Relaxed surfaces of PbCdBr4 (P212121)

Miller indices refer to the conventional cell with roughly a = 11.0 Å, b = 10.4 Å, c = 6.8 Å. A slab's termination, or an adsorbate's site, needn't be the most stable one. Unless it was free, the lattice is the bulk crystal's, which may come from another functional.

A (110) slab (32 Br, 8 Cd and 8 Pb atoms), relaxed in r2SCAN+rVV10 with the first 20 atoms held:
48
Lattice="6.8666 0 0 0 14.9395 0 0 0 28.6404" pbc="T T F"
Pb 1.476 8.823 11.918
Br 4.3 4.116 11.985
Cd 1.704 3.986 12.077
Br 2.567 11.752 12.153
Cd 5.162 11.656 12.282
Br 6.088 14.036 12.797
Br 0.515 6.177 12.966
Br 0.597 2.274 13.715
Pb 1.957 14.452 13.723
Br 6.27 9.986 13.962
Br 2.836 8.761 14.678
Br 4.03 1.534 14.926
Pb 5.391 4.294 14.918
Br 3.948 12.57 15.674
Br 2.655 4.711 15.844
Cd 1.729 7.09 16.358
Br 6 6.995 16.487
Cd 5.138 14.761 16.563
Pb 4.909 9.924 16.722
Br 0.867 14.631 16.656
Br 3.247 1.481 7.142
Br 4.511 9.127 7.152
Pb 5.362 11.808 7.58
Br 4.384 5.141 8.047
Br 2.722 12.346 8.305
Br 6.285 14.71 8.704
Cd 1.999 14.906 8.81
Cd 5.288 7.395 9.033
Br 1.008 7.491 9.27
Pb 4.926 2.646 9.378
Br 0.925 3.444 9.636
Br 6.416 10.993 10.046
Br 3.074 0.549 11.139
Br 4.254 8.057 11.352
Br 0.821 10.69 17.288
Br 6.507 3.258 17.501
Br 2.983 7.754 18.595
Br 4.359 0.364 19.005
Pb 1.493 1.161 19.262
Br 4.441 11.256 19.37
Cd 1.855 11.352 19.607
Cd 5.432 3.841 19.831
Br 2.852 4.037 19.936
Br 6.155 6.401 20.335
Br 0.951 13.606 20.593
Pb 1.929 6.939 21.061
Br 6.681 2.326 21.499
Br 1.078 9.62 21.489

A (120) slab (48 Br, 12 Cd and 12 Pb atoms), relaxed in r2SCAN+rVV10 with the first 28 atoms held:
72
Lattice="6.8666 0 0 0 23.7586 0 0 0 28.6243" pbc="T T F"
Pb 1.476 9.717 11.859
Br 3.948 21.671 11.906
Br 0.515 6.876 12.022
Pb 4.909 18.83 12.069
Br 4.03 1.852 12.423
Br 0.778 19.564 12.77
Br 2.567 12.424 13.003
Cd 5.162 12.293 13.095
Br 2.919 16.363 13.195
Pb 5.391 4.476 13.283
Cd 5.138 23.471 13.439
Br 0.867 23.318 13.486
Br 6.27 10.179 14.165
Br 2.655 4.58 14.293
Br 6.088 14.39 14.331
Br 2.836 8.791 14.46
Br 4.3 19.411 15.139
Cd 1.704 19.258 15.185
Pb 1.957 14.495 15.342
Br 6.352 2.607 15.429
Cd 1.729 6.677 15.529
Br 6 6.547 15.622
Br 4.212 23.165 15.854
Br 0.597 17.118 16.202
Pb 1.476 0.141 16.555
Br 3.948 12.094 16.602
Br 0.515 21.058 16.718
Pb 4.909 9.253 16.766
Br 4.122 7.615 7.177
Br 4.477 11.638 7.323
Pb 4.788 4.977 7.904
Br 0.623 5.816 8.077
Br 2.648 22.343 8.204
Br 2.675 2.683 8.635
Cd 5.267 9.519 8.685
Pb 5.218 14.048 8.715
Br 0.981 9.49 8.882
Br 6.123 0.42 9.208
Cd 4.93 21.851 9.276
Br 2.556 14.152 9.529
Br 6.336 19.769 9.473
Br 2.987 18.33 9.684
Pb 1.929 0.499 10.359
Cd 1.608 4.983 10.376
Br 4.177 5.659 10.579
Br 6.326 12.41 10.713
Cd 1.789 16.396 10.835
Br 6.067 16.179 10.884
Br 4.262 9.31 11.089
Br 0.495 2.985 11.579
Br 3.929 15.986 17.046
Br 0.829 9.66 17.535
Br 2.633 2.792 17.741
Cd 5.222 2.574 17.79
Br 2.892 6.56 17.911
Br 0.743 13.311 18.045
Cd 5.042 13.988 18.249
Pb 5.362 18.471 18.265
Br 6.42 0.641 18.94
Br 5.99 4.819 19.095
Br 2.903 22.96 19.152
Cd 1.497 20.878 19.349
Br 2.69 18.551 19.416
Br 4.414 9.48 19.743
Pb 1.784 4.922 19.909
Cd 1.834 9.451 19.939
Br 6.109 16.287 19.99
Br 6.081 20.386 20.42
Br 4.057 13.154 20.547
Pb 1.355 13.994 20.72
Br 1.044 7.332 21.301
Br 0.689 11.355 21.447

A (010) slab (32 Br, 8 Cd and 8 Pb atoms), relaxed in r2SCAN+rVV10 with the first 30 atoms held:
48
Lattice="6.8666 0 0 0 10.6659 0 0 0 35.1052" pbc="T T F"
Br 0.597 3.355 12.149
Cd 1.704 5.724 12.179
Br 4.3 5.881 12.204
Br 0.867 10.117 12.44
Br 4.03 1.978 12.496
Cd 5.138 10.275 12.466
Br 0.515 6.665 14.348
Pb 5.391 3.955 14.423
Br 4.212 8.937 14.499
Br 2.655 3.604 15.376
Br 6.352 1.332 15.527
Pb 1.476 9.288 15.452
Br 6 4.784 17.434
Cd 1.729 4.942 17.409
Br 2.836 7.311 17.379
Cd 5.162 0.391 17.696
Br 2.567 0.549 17.671
Br 6.27 8.688 17.726
Br 2.919 4.001 19.578
Br 6.088 1.729 19.729
Pb 4.909 6.711 19.653
Br 0.778 7.062 20.606
Pb 1.957 1.378 20.682
Br 3.948 9.334 20.758
Br 0.597 3.355 22.61
Cd 1.704 5.724 22.64
Br 4.3 5.881 22.665
Br 0.867 10.117 22.901
Cd 5.138 10.275 22.926
Br 4.03 1.978 22.956
Br 5.73 8.108 6.946
Br 2.571 0.458 7.283
Cd 4.917 10.299 7.977
Br 6.11 1.679 9.02
Br 2.81 4.125 8.965
Pb 4.961 6.411 9.315
Pb 2.043 1.625 9.982
Br 0.738 7.098 10.143
Br 3.988 9.079 10.337
Br 0.555 6.92 24.768
Br 4.172 8.901 24.962
Pb 5.476 3.708 25.123
Pb 1.527 9.588 25.79
Br 6.243 1.208 26.14
Br 2.677 3.654 26.086
Cd 1.484 5.7 27.128
Br 6.005 4.874 27.822
Br 2.297 7.891 28.159
